Relaxed point defects in Ta4Cu3O12 (R3c)

Each is one defect in a periodic cell, named by the atoms that it adds and removes. Nearby atoms may have rearranged, and its site needn't be the most stable one. Unless it was free, the lattice is the bulk crystal's, which may come from another functional.

One O vacancy (Cu12O47Ta16, net moment 2 μB), relaxed in r2SCAN:
75
Lattice="5.2054 9.0161 0 5.2054 -9.0161 0 0 30.0536 -9.2638" pbc="T T T"
Ta 10.364 30.062 -9.263
O 5.769 19.332 -8.211
O 8.293 23.954 -8.183
O 3.088 24.077 -8.151
O 8.877 26.717 -8.169
O 5.803 28.428 -8.156
Cu 7.799 28.425 -8.231
O 6.24 31.168 -8.183
O 3.572 21.174 -8.124
O 6.184 22.205 -8.103
O 6.123 25.653 -8.119
O 3.506 26.788 -8.098
Cu 2.524 28.565 -8.063
O 3.617 30.194 -8.132
Cu 5.11 23.877 -7.716
Ta 2.462 22.473 -6.992
Ta 7.886 22.541 -6.982
Ta 5.176 27.016 -6.871
Ta 4.996 18.176 -6.748
O 4.189 22.848 -5.974
Cu 5.17 11.961 -5.885
Cu 2.617 16.483 -5.871
Cu 7.772 16.508 -5.921
O 6.751 18.195 -5.887
O 4.221 13.712 -5.814
O 6.774 14.78 -5.833
O 4.611 16.5 -5.846
O 1.62 18.218 -5.831
O 9.393 19.25 -5.797
O 1.964 21.012 -5.769
O 7.284 20.96 -5.841
O 6.819 23.761 -5.815
O 4.58 25.491 -5.819
O 4.154 19.392 -5.72
Ta 5.165 23.894 -4.664
Ta 5.209 14.994 -4.576
Ta 7.69 19.533 -4.644
Ta 7.723 10.499 -4.54
O 3.101 8.942 -3.558
Cu 2.551 13.49 -3.627
O 5.766 4.386 -3.531
O 3.579 6.151 -3.532
O 6.201 7.135 -3.514
O 8.368 8.959 -3.503
O 6.134 10.65 -3.495
O 0.946 10.665 -3.472
O 3.543 11.744 -3.47
O 5.787 13.419 -3.541
Cu 7.786 13.482 -3.483
O 3.57 15.197 -3.506
O 6.187 16.229 -3.475
O 8.737 11.729 -3.407
Cu 5.166 17.93 -3.278
Ta 7.665 7.448 -2.364
Ta 2.707 7.509 -2.376
Ta 5.191 11.883 -2.406
Ta 5.167 2.981 -2.235
O 4.132 -1.283 -1.236
O 6.818 -0.314 -1.2
O 4.616 1.426 -1.179
O 1.583 3.134 -1.222
O 9.542 4.288 -1.243
O 2.096 5.937 -1.195
O 4.227 7.685 -1.192
O 6.773 8.75 -1.172
Cu 7.664 1.477 -1.064
O 6.818 3.272 -1.148
O 4.232 4.236 -1.12
O 7.127 5.949 -1.106
O 4.52 10.495 -1.141
Cu 2.633 1.437 -1.022
Cu 5.208 5.885 -0.539
Ta 8.097 4.479 -0.187
Ta 7.634 -4.55 -0.059
Ta 5.168 -0.191 -0.082
